Relaxed crystal structures

K2CaSiO4 (I-4), relaxed in r2SCAN:
{"group": "I-4", "cell": {"a": 5.82, "c": 7.792}, "sites": [["Ca", "2a", 0, 0, 0], ["Si", "2c", 0, 0.5, 0.25], ["K", "2b", 0, 0, 0.5], ["K", "2d", 0, 0.5, 0.75], ["O", "8g", 0.1339, 0.3058, 0.1337]]}

Sr8Ca2O9 (R-3m), relaxed in r2SCAN:
{"group": "R-3m", "cell": {"a": 3.628, "c": 89.475}, "sites": [["O", "3a", 0, 0, 0], ["Sr", "6c", 0, 0, 0.35], ["O", "6c", 0, 0, 0.7001], ["Sr", "6c", 0, 0, 0.0501], ["O", "6c", 0, 0, 0.4003], ["Sr", "6c", 0, 0, 0.7501], ["O", "6c", 0, 0, 0.1005], ["Sr", "6c", 0, 0, 0.4501], ["O", "6c", 0, 0, 0.8006], ["Ca", "6c", 0, 0, 0.1486]]}

CaTh3O6 (R-3m), relaxed in r2SCAN:
{"group": "R-3m", "cell": {"a": 3.953, "c": 76.757}, "sites": [["Th", "6c", 0, 0, 0.6878], ["Th", "6c", 0, 0, 0.0634], ["Th", "6c", 0, 0, 0.4386], ["O", "6c", 0, 0, 0.3439], ["O", "6c", 0, 0, 0.0317], ["O", "6c", 0, 0, 0.7195], ["O", "6c", 0, 0, 0.4074], ["O", "6c", 0, 0, 0.0947], ["O", "6c", 0, 0, 0.7825], ["Ca", "6c", 0, 0, 0.8127]]}

Ca2La6O9 (P-3m1), relaxed in r2SCAN:
{"group": "P-3m1", "cell": {"a": 3.929, "c": 24.426}, "sites": [["O", "1a", 0, 0, 0], ["La", "2d", "1/3", "2/3", 0.0619], ["O", "2d", "2/3", "1/3", 0.0891], ["O", "2d", "1/3", "2/3", 0.1623], ["La", "2d", "2/3", "1/3", 0.1895], ["O", "2c", 0, 0, 0.2525], ["La", "2d", "1/3", "2/3", 0.3127], ["O", "2d", "2/3", "1/3", 0.3426], ["Ca", "2d", "2/3", "1/3", 0.4368]]}

CaSc5O3 (P-3m1), relaxed in r2SCAN:
{"group": "P-3m1", "cell": {"a": 3.24, "c": 32.326}, "sites": [["Sc", "2d", "1/3", "2/3", 0.0434], ["O", "2d", "2/3", "1/3", 0.081], ["Sc", "2c", 0, 0, 0.1183], ["Sc", "2d", "2/3", "1/3", 0.2038], ["O", "2c", 0, 0, 0.2408], ["Sc", "2d", "1/3", "2/3", 0.2792], ["Sc", "2c", 0, 0, 0.3655], ["O", "2d", "1/3", "2/3", 0.4055], ["Ca", "2d", "2/3", "1/3", 0.4494]]}

Ca4Ga6O13 (I-43m), relaxed in r2SCAN:
{"group": "I-43m", "cell": {"a": 8.989}, "sites": [["Ca", "8c", 0.1498, 0.1498, 0.1498], ["Ga", "12d", 0.25, 0.5, 0], ["O", "24g", 0.1371, 0.1371, 0.3987], ["O", "2a", 0, 0, 0]]}
